Relaxed structures from a DFT study of Ni on Y's site in Y2O3 (Ia-3)

They can include metastable forms and reference structures, such as a clean host or a free molecule. Learned potentials proposed many of the starting structures, and made any amorphous part.

A periodic cell (1 Ni, 96 O and 63 Y atoms, charge -1, net moment 2 μB), relaxed in DD-r2SCAN (26.7% exact exchange):
160
Lattice="0 -10.5661 -10.5661 10.5661 0 10.5661 -10.5661 -10.5661 0" pbc="T T T"
O -1.596 -11.835 -9.401
O -4.125 -14.245 -9.299
O -6.55 -17.008 -8.962
Y -7.926 -18.497 -7.921
Y -4.936 -15.85 -7.927
Y -2.636 -13.204 -7.924
Y -0.317 -10.592 -7.917
O -6.551 -14.693 -6.889
O -4.023 -11.723 -6.883
O 1.259 -9.39 -6.879
O -6.449 -19.537 -6.552
O -4.128 -17.451 -6.552
O -1.177 -12.162 -6.542
O -8.966 -17.11 -6.439
O -3.685 -14.583 -6.44
O -1.606 -9.294 -6.431
Y -5.283 -13.208 -5.628
Y -0.004 -7.923 -5.623
Y -2.634 -16.193 -5.289
Y -7.926 -15.503 -5.282
Y -2.644 -10.907 -5.279
Y 2.634 -10.25 -5.308
Y 0.025 -13.2 -4.966
Y -5.289 -18.501 -4.946
O -3.682 -19.868 -4.13
O -6.886 -17.119 -4.132
O -1.597 -14.578 -4.135
O 1.595 -11.825 -4.107
O -3.688 -9.296 -4.12
O -1.153 -17.45 -4.019
O -6.44 -14.249 -4.022
O -4.133 -12.169 -4.013
O 1.147 -8.96 -4.011
O -1.164 -6.878 -4.012
O -4.013 -17.012 -3.687
O -9.3 -14.692 -3.684
O 1.268 -14.684 -3.688
O -1.273 -11.714 -3.677
O 4.012 -9.418 -3.686
Y -0.338 -15.844 -2.652
Y -2.639 -18.494 -2.644
Y -5.624 -15.852 -2.643
Y -7.921 -13.208 -2.635
Y -2.642 -13.208 -2.641
Y 2.637 -13.207 -2.647
Y -4.947 -10.571 -2.631
Y 0.34 -10.563 -2.64
Y 5.626 -10.572 -2.649
Y -2.645 -7.921 -2.638
Y 2.641 -7.924 -2.641
Y -0.344 -5.277 -2.633
O -1.265 -19.98 -1.601
O 1.269 -17.005 -1.601
O -4.012 -14.701 -1.605
O -6.553 -11.731 -1.595
O 4.016 -11.723 -1.598
O -1.271 -9.403 -1.595
O 1.27 -6.431 -1.596
O -1.152 -14.246 -1.269
O -9.409 -12.182 -1.258
O 1.156 -12.167 -1.26
O -4.131 -8.965 -1.264
O 6.446 -8.971 -1.27
O 4.135 -6.889 -1.272
O -1.149 -3.678 -1.256
O -1.596 -17.119 -1.163
O -6.88 -14.59 -1.176
O 3.678 -14.582 -1.158
O 6.884 -11.836 -1.156
O 1.602 -9.296 -1.151
O -1.602 -6.547 -1.152
O -3.687 -11.837 -1.148
Y 0.006 -18.498 -0.344
Y -5.309 -13.215 -0.316
Y 5.284 -13.211 -0.348
Y 0.005 -7.914 -0.337
Y 2.644 -16.197 -0.001
Y -2.64 -15.508 -0.003
Y 2.641 -10.912 0
Y -2.65 -10.222 0.007
Y 7.934 -10.229 0.006
Y 2.648 -5.599 0.026
Y -2.628 -4.929 0.005
Y -7.937 -10.968 0.06
Y -0.001 -13.207 0.346
Y 5.286 -7.926 0.341
Y -5.289 -7.938 0.354
Y 0.059 -2.653 0.402
O 6.888 -6.555 1.148
O 1.606 -14.581 1.156
O -1.599 -11.833 1.158
O -6.899 -9.308 1.158
O 3.682 -9.305 1.157
O -3.682 -6.55 1.155
O 1.652 -4.001 1.189
O 1.157 -17.448 1.267
O -4.108 -14.253 1.26
O -6.472 -12.219 1.282
O 4.127 -12.172 1.268
O -1.156 -8.964 1.27
O 9.418 -8.969 1.271
O 1.165 -6.878 1.269
O -1.261 -14.692 1.601
O 1.267 -11.722 1.607
O -4.027 -9.418 1.605
O 6.552 -9.415 1.603
O 4.023 -6.459 1.596
O -1.259 -4.125 1.616
O 1.282 -1.188 1.654
Y 0.345 -15.85 2.642
Y -2.648 -13.211 2.641
Y 2.641 -13.208 2.642
Y -5.686 -10.626 2.63
Y -0.349 -10.565 2.645
Y 4.937 -10.565 2.642
Y -2.642 -7.924 2.642
Y 2.642 -7.919 2.638
Y 7.924 -7.924 2.642
Y 5.599 -5.257 2.635
Ni 2.641 -2.641 2.642
Y 0.401 -5.223 2.654
O 4 -4.095 3.63
O -4.026 -11.724 3.668
O 1.266 -9.407 3.679
O -1.257 -6.431 3.679
O 9.296 -6.434 3.681
O 1.155 -14.243 4.016
O -1.159 -12.17 4.017
O 4.125 -8.967 4.017
O 6.43 -6.88 4.012
O 1.188 -3.63 4.001
O 3.676 -11.834 4.128
O -1.603 -9.299 4.128
O 1.615 -6.541 4.126
O 6.878 -4.014 4.118
O 3.629 -1.282 4.095
Y 0.004 -7.911 4.929
Y 5.223 -2.63 4.881
Y 2.653 -4.881 5.224
Y -2.656 -10.92 5.278
Y 2.638 -10.218 5.285
Y 7.914 -5.62 5.278
Y -0.002 -13.205 5.631
Y 5.276 -7.917 5.627
O 1.604 -11.833 6.442
O 3.678 -6.539 6.431
O 8.964 -4.013 6.439
O 4.125 -3.667 6.541
O 6.43 -1.604 6.54
O 1.154 -8.964 6.551
O -1.268 -11.721 6.885
O 4.013 -9.41 6.885
O 6.547 -6.435 6.885
Y 0.354 -10.571 7.939
Y 2.641 -7.924 7.925
Y 4.928 -5.278 7.911
Y 7.924 -2.641 7.925
O 6.55 -4.128 8.964
O 4.128 -6.885 9.299
O 1.604 -9.31 9.419

A periodic cell (1 Ni, 96 O and 63 Y atoms, charge +1), relaxed in r2SCAN:
160
Lattice="0 -10.6089 -10.6089 10.6089 0 10.6089 -10.6089 -10.6089 0" pbc="T T T"
O -1.523 -11.889 -9.451
O -4.124 -14.306 -9.339
O -6.574 -17.096 -9.001
Y -7.957 -18.567 -7.958
Y -4.957 -15.918 -7.962
Y -2.652 -13.263 -7.957
Y -0.321 -10.632 -7.912
O -6.578 -14.757 -6.916
O -4.03 -11.773 -6.92
O 1.267 -9.432 -6.918
O -6.463 -19.696 -6.583
O -4.154 -17.527 -6.583
O -1.178 -12.223 -6.572
O -8.994 -17.189 -6.468
O -3.693 -14.638 -6.475
O -1.6 -9.349 -6.466
Y -5.307 -13.262 -5.652
Y -0.007 -7.944 -5.649
Y -2.654 -16.254 -5.307
Y -7.959 -15.565 -5.305
Y -2.666 -10.955 -5.297
Y 2.608 -10.289 -5.327
Y -5.31 -18.585 -4.968
Y 0.022 -13.217 -4.983
O -1.593 -14.624 -4.167
O -3.704 -19.944 -4.139
O -6.915 -17.196 -4.15
O 1.613 -11.878 -4.127
O -3.704 -9.34 -4.139
O -1.166 -17.515 -4.03
O -6.47 -14.297 -4.028
O -4.152 -12.217 -4.021
O 1.161 -9.01 -4.043
O -1.166 -6.906 -4.035
O 1.278 -14.756 -3.782
O -4.037 -17.078 -3.701
O -9.335 -14.742 -3.691
O -1.261 -11.771 -3.704
O 4.014 -9.472 -3.712
Y -5.652 -15.92 -2.664
Y -0.337 -15.909 -2.671
Y -2.654 -13.261 -2.651
Y 2.653 -13.262 -2.653
Y 5.644 -10.612 -2.65
Y -2.652 -7.958 -2.653
Y 2.651 -7.957 -2.651
Y -0.342 -5.301 -2.652
Y -2.655 -18.564 -2.65
Y -7.96 -13.26 -2.65
Y -4.97 -10.613 -2.631
Y 0.345 -10.603 -2.639
O -1.275 -20.054 -1.6
O 1.278 -17.066 -1.613
O -4.046 -14.751 -1.598
O 4.027 -11.78 -1.611
O -1.27 -9.444 -1.601
O 1.288 -6.441 -1.59
O -6.585 -11.766 -1.521
O -1.155 -14.305 -1.281
O 1.163 -12.225 -1.275
O -4.141 -9.007 -1.272
O 6.468 -9.007 -1.268
O 4.141 -6.903 -1.259
O -1.133 -3.694 -1.253
O -1.603 -17.182 -1.164
O -6.92 -14.645 -1.176
O 3.696 -14.645 -1.181
O -9.456 -12.224 -1.217
O 6.917 -11.888 -1.151
O 1.607 -9.326 -1.153
O -1.603 -6.578 -1.163
O -3.715 -11.898 -1.135
Y 0.002 -18.565 -0.34
Y -5.329 -13.305 -0.319
Y 5.308 -13.268 -0.348
Y 0.003 -7.937 -0.335
Y 2.657 -16.262 -0.003
Y -2.641 -15.567 -0.005
Y 2.652 -10.957 0.002
Y -2.653 -10.268 0.004
Y 7.975 -10.273 0.005
Y 2.694 -5.624 0.024
Y -2.636 -4.961 -0.002
Y -7.991 -11.021 0.051
Y 0 -13.26 0.35
Y -5.303 -7.973 0.344
Y 5.309 -7.969 0.347
Y 0.049 -2.685 0.413
O 1.611 -14.641 1.157
O -1.614 -11.884 1.173
O -6.921 -9.391 1.155
O 3.687 -9.333 1.165
O -3.694 -6.587 1.153
O 6.902 -6.564 1.163
O 1.17 -17.526 1.277
O -4.129 -14.299 1.27
O 4.147 -12.221 1.273
O -1.154 -8.995 1.281
O 9.471 -9.017 1.29
O 1.156 -6.826 1.281
O -6.66 -12.44 1.394
O 1.831 -3.911 1.356
O -1.277 -14.749 1.617
O 1.271 -11.765 1.613
O -4.052 -9.477 1.612
O 6.586 -9.455 1.61
O 4.034 -6.481 1.615
O -1.219 -4.151 1.616
O 1.392 -1.354 1.833
Y -5.718 -10.659 2.62
Y 5.623 -5.281 2.61
Y 0.347 -15.912 2.653
Y -2.655 -13.259 2.654
Y 2.651 -13.261 2.653
Y -0.35 -10.605 2.66
Y 4.955 -10.61 2.654
Y -2.654 -7.957 2.653
Y 2.65 -7.955 2.655
Y 7.955 -7.957 2.653
Y 0.411 -5.255 2.686
Ni 2.651 -2.652 2.653
O 3.91 -3.95 3.473
O -4.088 -11.763 3.69
O 1.267 -9.427 3.698
O 9.325 -6.458 3.697
O -1.255 -6.436 3.695
O 1.353 -3.473 3.913
O 1.155 -14.301 4.033
O -1.183 -12.216 4.037
O 4.131 -8.997 4.03
O 6.439 -6.896 4.017
O 3.471 -1.393 3.951
O 3.691 -11.881 4.149
O 6.825 -4.025 4.148
O -1.613 -9.326 4.154
O 1.614 -6.522 4.152
Y 5.253 -2.619 4.893
Y -0.004 -7.94 4.963
Y -2.671 -10.952 5.308
Y 2.644 -10.26 5.31
Y 7.936 -5.64 5.301
Y 2.684 -4.892 5.256
Y 5.3 -7.957 5.646
Y -0.006 -13.254 5.654
O 3.692 -6.558 6.437
O 1.606 -11.878 6.488
O 8.994 -4.025 6.458
O 4.149 -3.689 6.523
O 1.15 -8.997 6.588
O 6.435 -1.61 6.559
O -1.284 -11.76 6.917
O 4.024 -9.456 6.919
O 6.577 -6.468 6.907
Y 4.96 -5.307 7.941
Y 0.342 -10.606 7.975
Y 2.651 -7.957 7.958
Y 7.955 -2.652 7.958
O 6.586 -4.153 8.998
O 4.152 -6.916 9.327
O 1.61 -9.355 9.478

A periodic cell (1 Ni, 96 O and 63 Y atoms, net moment 1 μB), relaxed in r2SCAN:
160
Lattice="0 -10.6089 -10.6089 10.6089 0 10.6089 -10.6089 -10.6089 0" pbc="T T T"
O -1.522 -11.891 -9.446
O -4.119 -14.296 -9.336
O -6.571 -17.07 -9.003
Y -7.948 -18.559 -7.956
Y -4.948 -15.911 -7.962
Y -2.632 -13.264 -7.952
Y -0.303 -10.637 -7.921
O -6.574 -14.755 -6.918
O -4.025 -11.776 -6.923
O 1.271 -9.424 -6.919
O -6.472 -19.666 -6.578
O -4.155 -17.527 -6.582
O -1.171 -12.209 -6.566
O -9 -17.179 -6.466
O -3.684 -14.641 -6.47
O -1.596 -9.341 -6.467
Y -5.299 -13.264 -5.654
Y -0.005 -7.943 -5.651
Y -2.651 -16.264 -5.299
Y -7.955 -15.566 -5.306
Y -2.656 -10.95 -5.301
Y 2.617 -10.295 -5.34
Y -5.312 -18.588 -4.967
Y 0.009 -13.256 -4.965
O -3.701 -9.327 -4.152
O -3.702 -19.95 -4.138
O -6.915 -17.197 -4.149
O -1.608 -14.641 -4.144
O 1.611 -11.88 -4.13
O -1.161 -17.526 -4.023
O -6.462 -14.307 -4.033
O -4.148 -12.216 -4.033
O 1.16 -9.005 -4.044
O -1.168 -6.901 -4.038
O -4.035 -17.089 -3.698
O 1.277 -14.754 -3.691
O -9.336 -14.749 -3.703
O -1.28 -11.755 -3.687
O 4.016 -9.475 -3.71
Y -5.648 -15.921 -2.655
Y -0.343 -15.915 -2.651
Y -7.953 -13.264 -2.654
Y -2.653 -13.261 -2.652
Y -4.962 -10.607 -2.652
Y 5.644 -10.616 -2.65
Y 2.652 -7.957 -2.652
Y -2.653 -7.949 -2.658
Y -0.341 -5.297 -2.653
Y -2.652 -18.573 -2.646
Y 2.647 -13.259 -2.65
Y 0.342 -10.602 -2.648
O -1.27 -20.065 -1.598
O 1.276 -17.077 -1.604
O -4.026 -14.767 -1.616
O -6.583 -11.768 -1.612
O 4.031 -11.773 -1.6
O -1.27 -9.433 -1.606
O 1.287 -6.438 -1.594
O -1.158 -14.306 -1.27
O 1.156 -12.216 -1.27
O -4.144 -8.996 -1.28
O 6.471 -9.012 -1.266
O 4.144 -6.908 -1.26
O -1.127 -3.688 -1.257
O -1.605 -17.196 -1.151
O -6.917 -14.643 -1.173
O 3.7 -14.639 -1.174
O -9.436 -12.23 -1.22
O -3.697 -11.881 -1.159
O 6.92 -11.89 -1.15
O 1.609 -9.326 -1.154
O -1.604 -6.572 -1.165
Y 0.011 -18.575 -0.336
Y -5.315 -13.267 -0.339
Y 5.309 -13.267 -0.345
Y 0.006 -7.935 -0.337
Y 2.655 -16.258 -0.005
Y -2.65 -15.572 -0.002
Y -7.936 -11.017 0.044
Y 2.649 -10.957 0.003
Y -2.655 -10.258 -0.004
Y 7.98 -10.279 0.01
Y 2.686 -5.618 0.037
Y -2.629 -4.95 -0.002
Y -5.302 -7.954 0.339
Y 5.308 -7.97 0.348
Y -0.007 -13.258 0.35
Y 0.081 -2.683 0.424
O -6.926 -9.332 1.147
O 1.607 -14.637 1.155
O -6.452 -12.238 1.248
O -1.622 -11.882 1.167
O 3.694 -9.343 1.162
O -3.687 -6.574 1.156
O 6.899 -6.572 1.164
O 1.167 -17.518 1.278
O -4.135 -14.314 1.262
O 4.145 -12.224 1.276
O -1.151 -8.996 1.278
O 9.473 -9.019 1.291
O 1.167 -6.856 1.275
O 1.807 -3.932 1.352
O -1.28 -14.746 1.62
O 1.268 -11.767 1.614
O -4.04 -9.452 1.599
O 6.589 -9.459 1.611
O 4.032 -6.49 1.615
O -1.225 -4.152 1.611
O 1.41 -1.323 1.795
Y -2.674 -13.258 2.648
Y -5.697 -10.646 2.597
Y 5.606 -5.276 2.617
Y 0.344 -15.909 2.652
Y 2.652 -13.261 2.653
Y -0.357 -10.611 2.658
Y 4.959 -10.614 2.654
Y -2.653 -7.957 2.653
Y 2.642 -7.964 2.653
Y 7.956 -7.957 2.653
Y 0.391 -5.267 2.709
Ni 2.652 -2.652 2.652
O 3.893 -3.981 3.511
O -4.081 -11.761 3.694
O 1.266 -9.453 3.7
O -1.266 -6.461 3.706
O 9.324 -6.454 3.694
O 1.158 -14.298 4.03
O -1.187 -12.226 4.032
O 4.136 -9.005 4.027
O 6.44 -6.894 4.015
O 3.496 -1.372 3.953
O -1.619 -9.339 4.15
O 6.825 -4.023 4.143
O 1.145 -3.676 4.058
O 3.696 -11.885 4.15
O 1.621 -6.582 4.158
Y 5.222 -2.621 4.882
Y -0.004 -7.959 4.966
Y -2.677 -10.963 5.307
Y 2.648 -10.265 5.31
Y 7.932 -5.635 5.295
Y 2.629 -4.897 5.262
Y 5.292 -7.948 5.642
Y -0.006 -13.256 5.65
O 3.687 -6.56 6.446
O 1.603 -11.883 6.479
O 8.992 -4.024 6.456
O 4.13 -3.683 6.525
O 1.153 -9.008 6.59
O 6.43 -1.616 6.562
O -1.282 -11.764 6.917
O 4.028 -9.445 6.909
O 6.573 -6.458 6.903
Y 4.95 -5.297 7.932
Y 0.353 -10.617 7.983
Y 2.652 -7.957 7.957
Y 7.956 -2.652 7.957
O 6.585 -4.15 8.997
O 4.15 -6.905 9.324
O 1.616 -9.353 9.469

A periodic cell (1 Ni, 96 O and 63 Y atoms, charge -1, net moment 2 μB), relaxed in r2SCAN:
160
Lattice="0 -10.6089 -10.6089 10.6089 0 10.6089 -10.6089 -10.6089 0" pbc="T T T"
O -1.601 -11.885 -9.441
O -4.143 -14.302 -9.335
O -6.579 -17.075 -8.998
Y -7.958 -18.572 -7.953
Y -4.956 -15.915 -7.959
Y -2.647 -13.257 -7.956
Y -0.317 -10.635 -7.949
O -6.58 -14.755 -6.917
O -4.037 -11.768 -6.911
O 1.266 -9.43 -6.906
O -6.473 -19.617 -6.58
O -4.147 -17.522 -6.581
O -1.179 -12.211 -6.571
O -9.003 -17.181 -6.464
O -3.7 -14.64 -6.464
O -1.613 -9.33 -6.455
Y -5.305 -13.261 -5.651
Y -0.004 -7.955 -5.645
Y -2.645 -16.258 -5.31
Y -7.958 -15.567 -5.304
Y -2.655 -10.95 -5.301
Y 2.644 -10.292 -5.33
Y -5.311 -18.576 -4.966
Y 0.026 -13.254 -4.988
O -6.915 -17.19 -4.151
O -1.603 -14.635 -4.154
O -3.697 -19.946 -4.149
O 1.602 -11.875 -4.126
O -3.703 -9.332 -4.138
O -1.156 -17.521 -4.033
O -6.464 -14.306 -4.036
O -4.151 -12.218 -4.027
O 1.15 -8.996 -4.025
O -1.167 -6.906 -4.027
O -4.028 -17.079 -3.702
O -9.336 -14.753 -3.699
O 1.275 -14.745 -3.704
O -1.28 -11.759 -3.692
O 4.025 -9.459 -3.701
Y -2.65 -18.569 -2.655
Y -5.646 -15.917 -2.654
Y -0.338 -15.908 -2.663
Y -2.653 -13.261 -2.652
Y 2.648 -13.261 -2.658
Y 0.341 -10.605 -2.65
Y 5.648 -10.615 -2.66
Y 2.652 -7.957 -2.652
Y -7.954 -13.262 -2.646
Y -4.967 -10.615 -2.641
Y -2.656 -7.954 -2.649
Y -0.345 -5.298 -2.644
O -1.272 -20.063 -1.608
O 1.276 -17.072 -1.608
O -4.026 -14.763 -1.612
O -6.581 -11.777 -1.6
O 4.03 -11.769 -1.605
O -1.278 -9.443 -1.602
O 1.278 -6.454 -1.602
O -1.154 -14.304 -1.277
O -9.449 -12.231 -1.264
O 1.159 -12.216 -1.268
O -4.15 -9.001 -1.271
O 6.47 -9.007 -1.277
O 4.154 -6.917 -1.279
O -1.151 -3.693 -1.263
O -1.603 -17.191 -1.166
O -6.907 -14.647 -1.178
O 3.693 -14.64 -1.162
O 6.912 -11.886 -1.158
O 1.609 -9.332 -1.153
O -1.608 -6.576 -1.155
O -3.702 -11.887 -1.15
Y 0.006 -18.573 -0.344
Y -5.331 -13.269 -0.316
Y 5.305 -13.264 -0.349
Y 0.005 -7.946 -0.337
Y 2.654 -16.262 -0.001
Y -2.651 -15.572 -0.003
Y 2.652 -10.955 0
Y -2.661 -10.264 0.007
Y 7.967 -10.271 0.006
Y 2.659 -5.621 0.027
Y -2.639 -4.95 0.005
Y -7.97 -11.013 0.061
Y -0.001 -13.261 0.347
Y 5.307 -7.958 0.341
Y -5.31 -7.97 0.355
Y 0.06 -2.665 0.404
O 1.612 -14.639 1.159
O -1.606 -11.882 1.16
O -6.928 -9.344 1.161
O 3.697 -9.341 1.16
O -3.696 -6.579 1.158
O 6.916 -6.584 1.151
O 1.66 -4.014 1.194
O 1.16 -17.519 1.274
O -4.127 -14.311 1.267
O -6.499 -12.27 1.291
O 4.145 -12.222 1.275
O -1.159 -9 1.277
O 9.459 -9.006 1.279
O 1.168 -6.905 1.276
O -1.268 -14.754 1.607
O 1.274 -11.767 1.613
O -4.042 -9.458 1.612
O 6.581 -9.455 1.61
O 4.038 -6.483 1.603
O -1.265 -4.144 1.623
O 1.29 -1.193 1.662
Y -5.709 -10.669 2.64
Y 2.652 -7.95 2.649
Y 5.62 -5.278 2.645
Y 0.346 -15.914 2.652
Y -2.659 -13.265 2.652
Y 2.652 -13.261 2.653
Y -0.35 -10.607 2.656
Y 4.958 -10.608 2.653
Y -2.653 -7.957 2.653
Y 7.956 -7.957 2.653
Y 0.403 -5.244 2.665
Ni 2.652 -2.652 2.652
O 4.013 -4.111 3.644
O -4.041 -11.769 3.682
O 1.273 -9.447 3.694
O -1.264 -6.455 3.694
O 9.331 -6.458 3.695
O 1.158 -14.3 4.03
O -1.162 -12.22 4.031
O 4.144 -9.004 4.031
O 6.454 -6.907 4.026
O 1.193 -3.643 4.014
O 3.691 -11.884 4.147
O -1.609 -9.334 4.147
O 1.622 -6.569 4.144
O 6.905 -4.028 4.137
O 3.643 -1.29 4.111
Y 5.243 -2.64 4.901
Y 0.004 -7.943 4.95
Y 2.664 -4.901 5.244
Y -2.667 -10.964 5.3
Y 2.649 -10.26 5.306
Y 7.946 -5.642 5.299
Y 5.298 -7.949 5.649
Y -0.002 -13.258 5.654
O 1.61 -11.882 6.467
O 3.692 -6.568 6.455
O 9 -4.028 6.463
O 1.157 -9 6.579
O 4.144 -3.682 6.569
O 6.454 -1.611 6.568
O -1.275 -11.766 6.914
O 4.027 -9.451 6.913
O 6.575 -6.459 6.913
Y 4.949 -5.3 7.943
Y 0.354 -10.613 7.971
Y 2.652 -7.957 7.957
Y 7.956 -2.652 7.957
O 6.578 -4.147 9
O 4.147 -6.913 9.335
O 1.611 -9.345 9.459

The perfect supercell (96 O and 64 Y atoms), relaxed in HSEsol:
160
Lattice="0 -10.511 -10.511 10.511 0 10.511 -10.511 -10.511 0" pbc="T T T"
O -1.593 -11.772 -9.36
O -4.105 -14.174 -9.249
O -6.518 -16.917 -8.918
Y -7.884 -18.394 -7.883
Y -4.912 -15.766 -7.883
Y -2.628 -13.139 -7.883
Y -0.345 -10.511 -7.883
O -6.518 -14.616 -6.847
O -3.995 -11.662 -6.847
O 1.261 -9.36 -6.847
O -6.407 -19.43 -6.516
O -4.105 -17.359 -6.517
O -1.152 -12.103 -6.516
O -8.919 -17.028 -6.406
O -3.664 -14.505 -6.406
O -1.593 -9.25 -6.406
Y -5.256 -13.139 -5.599
Y 0 -7.883 -5.599
Y -2.628 -16.111 -5.255
Y -7.884 -15.422 -5.255
Y -2.629 -10.855 -5.255
Y 2.627 -10.167 -5.255
Y -5.256 -18.394 -4.911
Y -0.001 -13.138 -4.911
O -3.664 -19.76 -4.104
O -6.848 -17.028 -4.104
O -1.593 -14.505 -4.104
O 1.592 -11.772 -4.104
O -3.664 -9.249 -4.104
O -1.152 -17.358 -3.994
O -6.407 -14.174 -3.993
O -4.105 -12.103 -3.993
O 1.15 -8.919 -3.993
O -1.152 -6.848 -3.994
O -3.995 -16.917 -3.663
O -9.25 -14.615 -3.663
O 1.261 -14.615 -3.663
O -1.262 -11.662 -3.663
O 3.994 -9.36 -3.663
Y -2.628 -18.394 -2.627
Y -5.601 -15.766 -2.627
Y -0.345 -15.766 -2.627
Y -7.884 -13.139 -2.627
Y -2.629 -13.139 -2.627
Y 2.627 -13.139 -2.627
Y -4.912 -10.511 -2.627
Y 0.344 -10.511 -2.627
Y 5.599 -10.511 -2.627
Y -2.628 -7.883 -2.627
Y 2.627 -7.883 -2.627
Y -0.345 -5.255 -2.627
O -1.262 -19.871 -1.592
O 1.261 -16.917 -1.592
O -3.995 -14.616 -1.592
O -6.518 -11.662 -1.592
O 3.994 -11.662 -1.592
O -1.262 -9.36 -1.592
O 1.261 -6.406 -1.592
O -1.152 -14.174 -1.261
O -9.361 -12.103 -1.261
O 1.15 -12.103 -1.261
O -4.105 -8.919 -1.261
O 6.406 -8.919 -1.261
O 4.104 -6.848 -1.261
O -1.152 -3.663 -1.261
O -1.593 -17.028 -1.15
O -6.849 -14.505 -1.15
O 3.663 -14.505 -1.15
O -3.664 -11.772 -1.15
O 6.847 -11.772 -1.151
O 1.592 -9.25 -1.15
O -1.593 -6.517 -1.15
Y -0.001 -18.394 -0.344
Y -5.256 -13.139 -0.344
Y 5.255 -13.139 -0.344
Y -0.001 -7.883 -0.344
Y 2.627 -16.111 0.001
Y -2.628 -15.422 0
Y -7.884 -10.855 0.001
Y 2.627 -10.855 0.001
Y -2.629 -10.166 0
Y 7.883 -10.166 0
Y 2.627 -5.6 0.001
Y -2.628 -4.911 0
Y -0.001 -13.138 0.345
Y -5.256 -7.883 0.345
Y 5.255 -7.883 0.345
Y -0.001 -2.628 0.345
O 1.592 -14.505 1.151
O -1.593 -11.772 1.151
O -6.848 -9.249 1.151
O 3.663 -9.249 1.151
O -3.664 -6.517 1.151
O 6.847 -6.517 1.152
O 1.591 -3.994 1.151
O 1.15 -17.358 1.262
O -4.105 -14.174 1.262
O -6.407 -12.103 1.262
O 4.104 -12.103 1.262
O -1.151 -8.919 1.262
O 9.36 -8.919 1.262
O 1.15 -6.848 1.262
O -1.262 -14.615 1.593
O 1.261 -11.662 1.593
O -3.995 -9.36 1.593
O 6.516 -9.36 1.593
O 3.993 -6.406 1.593
O -1.262 -4.105 1.593
O 1.261 -1.151 1.593
Y 0.344 -15.766 2.628
Y -2.628 -13.139 2.628
Y 2.627 -13.139 2.628
Y -5.601 -10.511 2.628
Y -0.345 -10.511 2.628
Y 4.911 -10.511 2.628
Y -2.628 -7.883 2.628
Y 2.627 -7.883 2.628
Y 7.883 -7.883 2.628
Y 0.343 -5.256 2.628
Y 5.599 -5.256 2.628
Y 2.627 -2.628 2.628
O -3.995 -11.662 3.664
O 1.261 -9.36 3.664
O -1.262 -6.407 3.664
O 9.249 -6.406 3.664
O 3.993 -4.105 3.664
O 1.15 -14.174 3.995
O -1.151 -12.103 3.994
O 4.104 -8.919 3.995
O 6.406 -6.848 3.994
O 1.15 -3.663 3.995
O 3.663 -11.772 4.105
O -1.593 -9.25 4.105
O 1.591 -6.517 4.105
O 6.847 -3.994 4.105
O 3.663 -1.262 4.105
Y -0.001 -7.883 4.911
Y 5.255 -2.628 4.912
Y -2.629 -10.855 5.256
Y 2.627 -10.167 5.256
Y 7.883 -5.6 5.256
Y 2.627 -4.911 5.256
Y -0.001 -13.138 5.6
Y 5.255 -7.883 5.6
O 1.592 -11.772 6.407
O 3.662 -6.517 6.407
O 8.918 -3.994 6.407
O 1.15 -8.918 6.517
O 4.104 -3.663 6.518
O 6.406 -1.592 6.517
O -1.262 -11.662 6.848
O 3.993 -9.36 6.848
O 6.516 -6.406 6.848
Y 0.344 -10.511 7.884
Y 2.627 -7.883 7.884
Y 4.911 -5.255 7.884
Y 7.883 -2.628 7.884
O 6.516 -4.104 8.919
O 4.104 -6.848 9.25
O 1.592 -9.249 9.361
